Relaxed crystal structures

Zr5As2Te4 (C2/m), relaxed in r2SCAN+D4:
{"group": "C2/m", "cell": {"a": 20.113, "b": 3.946, "c": 6.948, "beta": 96.9}, "sites": [["Zr", "2a", 0, 0, 0], ["Zr", "4i", 0.1806, 0, 0.0742], ["Zr", "4i", 0.3188, 0, 0.4571], ["As", "4i", 0.2452, 0, 0.7536], ["Te", "4i", 0.0847, 0, 0.3649], ["Te", "4i", 0.4132, 0, 0.1506]]}
